Relaxed structures from a DFT study of gaseous TiF4(PH3); name: tetrafluoro(phosphine)titanium

They can include metastable forms and fragments. An ion may have rearranged or come apart. Learned potentials proposed many of the starting structures.

The neutral form of TiF4(PH3) (4 F, 3 H, 1 P and 1 Ti atoms, singlet), relaxed in ωB97X-D3(BJ):
9
pbc="F F F"
Ti 0.215 1.172 0.713
F 0.849 1.635 -0.867
F 0.489 2.654 1.609
F -1.537 1.033 0.857
F 1.184 0.046 1.665
P -0.22 -1.2 -0.727
H 0.88 -1.878 -1.284
H -0.828 -2.298 -0.091
H -1.032 -1.164 -1.876

The cation of TiF4(PH3) (4 F, 3 H, 1 P and 1 Ti atoms, charge +1, doublet), relaxed in ωB97X-D3(BJ):
9
pbc="F F F"
Ti -0.214 1.809 0.854
F -0.209 2.988 -0.402
F 1.095 2.054 1.947
F -1.727 1.788 1.679
F 0.011 0.168 0.08
P 0.09 -1.915 -1.076
H 1.452 -1.624 -1.178
H -0.22 -2.444 0.178
H -0.279 -2.825 -2.082

The anion of TiF4(PH3) (4 F, 3 H, 1 P and 1 Ti atoms, charge -1, doublet), relaxed in ωB97X-D3(BJ):
9
pbc="F F F"
Ti 0.108 1.284 1.337
F 1.315 0.094 0.548
F 0.023 3.09 0.896
F -1.517 0.611 0.705
F 0.606 1.289 3.13
P 0.07 -2.026 -1.363
H 0.916 -1.048 -1.928
H -0.7 -2.194 -2.548
H -0.82 -1.101 -0.776

The neutral form of TiF3(PH3) (3 F, 3 H, 1 P and 1 Ti atoms, doublet), relaxed in ωB97X-D3(BJ):
8
pbc="F F F"
Ti -0.967 0.133 1.067
F -1.613 -1.56 1.314
F -2.082 1.153 0.078
F 0.259 0.601 2.306
P 0.769 -0.037 -0.825
H 0.347 -0.614 -2.034
H 1.37 1.131 -1.324
H 1.917 -0.807 -0.582

The cation of TiF3(PH3) (3 F, 3 H, 1 P and 1 Ti atoms, charge +1, singlet), relaxed in ωB97X-D3(BJ):
8
pbc="F F F"
Ti -0.917 0.101 0.994
F -1.46 -1.518 1.146
F -2.032 1.206 0.306
F 0.036 0.697 2.288
P 0.806 -0.091 -0.872
H 0.309 -0.678 -2.044
H 1.329 1.142 -1.285
H 1.928 -0.86 -0.534

The anion of TiF3(PH3) (3 F, 3 H, 1 P and 1 Ti atoms, charge -1, triplet), relaxed in ωB97X-D3(BJ):
8
pbc="F F F"
Ti -0.526 0.218 1.186
F -1.624 -1.326 1.475
F -1.495 1.857 0.97
F 0.999 0.341 2.34
P 0.432 -0.177 -0.974
H 0.138 -1.345 -1.739
H 0.236 0.71 -2.075
H 1.84 -0.278 -1.183
